Relaxed point defects in MgCdSi2P4 (I-4)

Each is one defect in a periodic cell, named by the atoms that it adds and removes. Nearby atoms may have rearranged, and its site needn't be the most stable one. Unless it was free, the lattice is the bulk crystal's, which may come from another functional.

One interstitial O atom (Cd6Mg6OP24Si12, charge -2), loosely relaxed in r2SCAN:
49
Lattice="-8.5529 2.851 -5.1773 -2.851 8.5529 5.1773 2.851 8.5529 -5.1773" pbc="T T T"
Cd -5.735 14.258 -7.761
Cd -5.666 8.548 -7.654
Si -2.853 11.393 -7.736
P -4.236 10.258 -6.374
P -7.215 12.644 -6.402
P -7.122 6.889 -6.329
Mg -2.789 8.47 -5.24
Si -5.748 11.446 -5.19
Si -5.718 17.105 -5.161
Si -5.708 5.689 -5.135
Mg -2.878 14.241 -5.129
P -1.134 9.929 -3.967
P -6.876 4.233 -3.874
P -4.54 7.163 -3.894
P -6.888 9.977 -3.898
P -4.588 12.862 -3.894
P -6.841 15.67 -3.865
P 1.224 7.149 -3.842
Cd -2.867 11.355 -2.73
Si -5.714 8.564 -2.596
Si 0.018 8.563 -2.604
Cd -8.564 11.397 -2.551
Cd -2.933 5.719 -2.533
Si -5.646 14.314 -2.519
Cd -2.822 17.103 -2.457
P -1.41 13.064 -1.537
P -1.295 1.772 -1.376
P -7.112 7.387 -1.269
P -1.413 7.38 -1.309
P -10.024 9.715 -1.263
P -4.294 9.749 -1.302
P -7.125 13.107 -1.274
P -4.316 4.01 -1.22
P -4.172 15.324 -1.184
Si -2.782 2.793 -0.081
Mg -0.062 0.043 -0.034
Mg -0.003 5.729 -0.015
Si -2.865 8.538 -0.041
Mg -5.776 11.368 -0.031
Mg -0.191 11.59 0.1
Si -2.569 13.898 0.248
P -1.662 4.294 1.206
P -4.029 7.121 1.227
P -1.67 9.878 1.24
O -1.585 12.709 1.167
P -7.389 9.972 1.311
P -4.239 12.811 1.275
Si -2.582 11.693 2.262
Si -2.834 5.709 2.492

One interstitial O atom (Cd6Mg6OP24Si12, charge +2), loosely relaxed in r2SCAN:
49
Lattice="-8.5529 2.851 -5.1773 -2.851 8.5529 5.1773 2.851 8.5529 -5.1773" pbc="T T T"
Cd -5.494 8.342 -7.799
P -4.334 10.255 -6.564
P -7.14 6.944 -6.48
P -7.086 12.649 -6.33
Si -5.679 5.735 -5.219
Mg -2.993 8.621 -5.185
Mg -8.557 8.48 -5.051
Si -5.681 11.378 -5.142
Mg -8.457 14.109 -4.869
P 0.697 7.763 -4.151
P -0.779 9.474 -4.137
P -6.687 15.594 -3.968
P -6.837 4.304 -3.918
P -4.514 7.136 -3.89
P -6.854 9.947 -3.886
P -4.457 12.809 -3.889
Si -5.69 2.856 -2.631
Cd -8.522 5.711 -2.588
Si -5.681 8.542 -2.603
Cd -8.553 11.367 -2.551
Si -5.65 14.223 -2.616
Cd -2.895 5.669 -2.55
Cd -2.974 11.571 -2.251
Si -0.022 8.566 -2.19
P -1.338 1.721 -1.359
P -4.447 15.588 -1.368
P -7.073 7.384 -1.302
P -4.267 9.69 -1.268
P -7.104 13.1 -1.324
P -4.306 3.95 -1.228
P -10.008 9.708 -1.227
P -1.553 13.385 -1.18
P -1.454 7.289 -1.119
Si -2.77 2.814 -0.055
Mg -5.707 5.679 -0.04
Si -8.49 8.553 -0.038
Mg -5.697 11.441 -0.03
Mg -11.328 11.491 -0.04
Si -3.127 14.515 -0.019
Si -2.895 8.522 0.062
O -0.714 12.97 0.087
P -7.372 10.037 1.219
P -4.034 12.897 1.246
P -4.093 7.089 1.278
P -1.73 9.938 1.321
P -1.747 4.23 1.356
Cd -5.706 8.627 2.536
Si -2.817 11.479 2.522
Si -2.86 5.763 2.569

One interstitial O atom (Cd6Mg6OP24Si12, charge -1, atomic moments summing to 0.5 μB), loosely relaxed in r2SCAN:
49
Lattice="-8.5529 2.851 -5.1773 -2.851 8.5529 5.1773 2.851 8.5529 -5.1773" pbc="T T T"
Cd -5.73 14.254 -7.759
Cd -5.656 8.532 -7.661
Si -2.856 11.398 -7.746
P -4.25 10.263 -6.393
P -7.216 12.651 -6.397
P -7.126 6.898 -6.331
Mg -2.819 8.468 -5.222
Si -5.761 11.443 -5.185
Si -5.704 17.097 -5.163
Si -5.703 5.695 -5.141
Mg -2.883 14.242 -5.136
P -1.135 9.916 -3.978
P -6.874 4.242 -3.887
P -4.548 7.159 -3.884
P 1.217 7.181 -3.852
P -6.891 9.972 -3.897
P -4.582 12.848 -3.9
P -6.827 15.666 -3.861
Cd -2.871 11.332 -2.733
Si -5.716 8.568 -2.59
Si 0.005 8.576 -2.58
Cd -8.564 11.392 -2.555
Cd -2.943 5.73 -2.516
Si -5.653 14.273 -2.523
Cd -2.802 17.114 -2.491
P -1.422 13.076 -1.543
P -1.304 1.783 -1.384
P -7.11 7.382 -1.273
P -1.415 7.38 -1.296
P -10.015 9.709 -1.259
P -4.292 9.747 -1.294
P -7.129 13.092 -1.269
P -4.326 4.005 -1.22
P -4.183 15.341 -1.213
Si -2.791 2.804 -0.075
Mg -0.01 5.727 -0.002
Si -2.866 8.538 -0.034
Mg -5.767 11.363 -0.025
Mg -0.188 11.58 0.1
Si -2.542 13.905 0.271
P -1.662 4.285 1.215
P -4.03 7.111 1.225
P -1.672 9.883 1.243
O -1.57 12.719 1.167
P -7.39 9.972 1.315
P -4.247 12.826 1.29
Si -2.569 11.696 2.264
Si -2.825 5.713 2.49
Mg -2.88 8.602 5.128

One interstitial O atom (Cd6Mg6OP24Si12, charge +1, atomic moments summing to 0.6 μB), loosely relaxed in r2SCAN:
49
Lattice="-8.5529 2.851 -5.1773 -2.851 8.5529 5.1773 2.851 8.5529 -5.1773" pbc="T T T"
Si -2.869 11.405 -7.751
Cd -5.711 8.558 -7.718
Cd -5.727 14.265 -7.739
P -7.158 6.881 -6.423
P -4.236 10.221 -6.406
P -7.09 12.551 -6.4
Si -5.723 5.705 -5.151
Mg -8.556 8.565 -5.165
Mg 2.826 8.588 -5.164
Si -0.02 11.423 -5.171
Mg -2.884 14.247 -5.208
Si -5.716 17.081 -5.15
Mg -2.878 8.595 -5.067
Si -5.674 11.378 -5.135
Mg -8.341 13.926 -4.76
P -6.892 4.263 -3.881
P -4.553 7.137 -3.866
P -6.871 9.949 -3.871
P -4.553 12.9 -3.862
P 1.171 7.179 -3.849
P -1.138 9.997 -3.823
P -6.828 15.685 -3.801
Cd -2.852 5.689 -2.58
Si -5.718 8.538 -2.559
Cd -2.926 11.364 -2.641
Si 0.013 8.561 -2.514
Cd -8.544 11.326 -2.488
Si -5.692 14.298 -2.499
P -1.58 13.307 -1.396
P -1.433 1.702 -1.257
P -4.309 4.027 -1.265
P -7.138 7.382 -1.259
P -1.422 7.382 -1.256
P -4.316 9.738 -1.253
P -10.065 9.682 -1.205
P -7.123 13.097 -1.247
P -4.33 15.541 -1.225
O -0.743 12.414 -0.459
Si -2.87 8.558 -0.004
Mg -5.719 11.42 0.018
Si -2.963 14.391 0.074
P -4.085 7.133 1.228
P -1.685 4.297 1.275
P -7.417 10.019 1.26
P -4.006 12.802 1.268
P -1.746 9.874 1.414
Si -2.828 5.784 2.469
Cd -5.721 8.615 2.574
Si -2.854 11.406 2.616

One interstitial O atom (Cd12Mg12OP48Si24), loosely relaxed in r2SCAN:
97
Lattice="-5.7019 5.7019 -10.3545 -8.5529 -8.5529 -5.1773 -8.5529 8.5529 5.1773" pbc="T T T"
P -12.591 -1.448 -14.282
Cd -14.246 0.007 -12.951
P -12.806 -3.981 -11.621
P -18.507 1.693 -11.611
P -12.803 1.689 -11.629
Mg -11.398 -5.672 -10.362
Mg -11.396 0.024 -10.352
Si -19.962 2.866 -10.359
Si -14.235 2.873 -10.356
Si -14.237 -2.81 -10.336
Mg -17.11 0.06 -10.279
Mg -5.736 5.661 -10.348
Si -8.668 2.967 -10.08
P -9.698 -4.274 -9.105
P -13.062 -1.375 -9.062
P -15.398 1.456 -9.059
P -18.795 4.317 -9.087
P -13.053 4.314 -9.093
P -15.379 7.096 -9.146
P -9.725 7.145 -9.068
P -9.814 1.428 -8.966
P -7.44 4.421 -8.918
Cd -17.147 8.508 -7.889
Cd -11.36 -2.827 -7.784
Si -14.24 0.036 -7.759
Cd -17.102 2.898 -7.765
Si -19.958 5.73 -7.771
Si -14.223 5.722 -7.789
Cd -11.399 8.596 -7.782
Si -8.556 0.029 -7.729
Cd -11.455 2.905 -7.667
Cd -5.722 2.892 -7.743
Si -8.575 5.822 -7.652
P -15.352 9.935 -6.792
P -15.659 -1.135 -6.476
P -15.641 4.576 -6.461
P -18.542 6.901 -6.464
P -12.779 6.852 -6.484
P -9.938 -6.872 -6.447
P -9.947 -1.164 -6.421
P -12.867 1.185 -6.399
P -7.126 1.18 -6.431
P -9.937 4.559 -6.388
P -7.137 6.965 -6.368
O -15.854 10.82 -5.498
Mg -14.162 -2.806 -5.303
Si -11.382 -5.699 -5.174
Mg -8.54 -2.848 -5.159
Si -17.1 0.03 -5.198
Si -11.397 0.016 -5.162
Si -5.68 -0.001 -5.17
Mg -14.265 2.887 -5.16
Mg -8.524 2.862 -5.159
Si -17.086 5.743 -5.186
Mg -14.127 8.474 -5.183
Si -11.393 5.706 -5.149
P -10.228 -4.247 -3.899
P -12.567 -1.432 -3.898
P -6.844 -1.449 -3.901
P -4.49 1.434 -3.914
P -15.934 1.461 -3.909
P -10.232 1.469 -3.901
P -12.578 4.277 -3.882
P -6.837 4.274 -3.904
P -15.938 7.214 -3.919
P -10.249 7.174 -3.885
P -12.586 10 -3.881
Si -11.402 -2.847 -2.585
Si -5.685 -2.847 -2.567
Cd -14.27 0.002 -2.585
Cd -8.543 0 -2.619
Cd -2.799 -0.017 -2.591
Si -17.104 2.863 -2.596
Si -11.41 2.861 -2.58
Si -5.656 2.853 -2.615
Cd -14.272 5.742 -2.594
Cd -8.543 5.719 -2.606
Si -11.41 8.584 -2.575
P -9.983 -1.675 -1.286
P -4.241 -1.698 -1.258
P -12.818 1.685 -1.272
P -7.064 1.665 -1.327
P -15.705 4.042 -1.29
P -9.977 4.024 -1.292
P -4.233 4.009 -1.318
P -12.8 7.388 -1.27
P -9.989 9.761 -1.286
Si -8.508 2.834 -0.068
Mg -11.399 -0.001 -0.022
Mg -5.661 0.01 -0.016
Si -14.276 2.86 -0.018
Mg -11.383 5.698 -0.007
P -7.248 4.288 1.09
P -13.108 4.312 1.244
P -9.677 7.101 1.232
Si -8.404 5.661 2.413
P -7.168 6.852 3.883
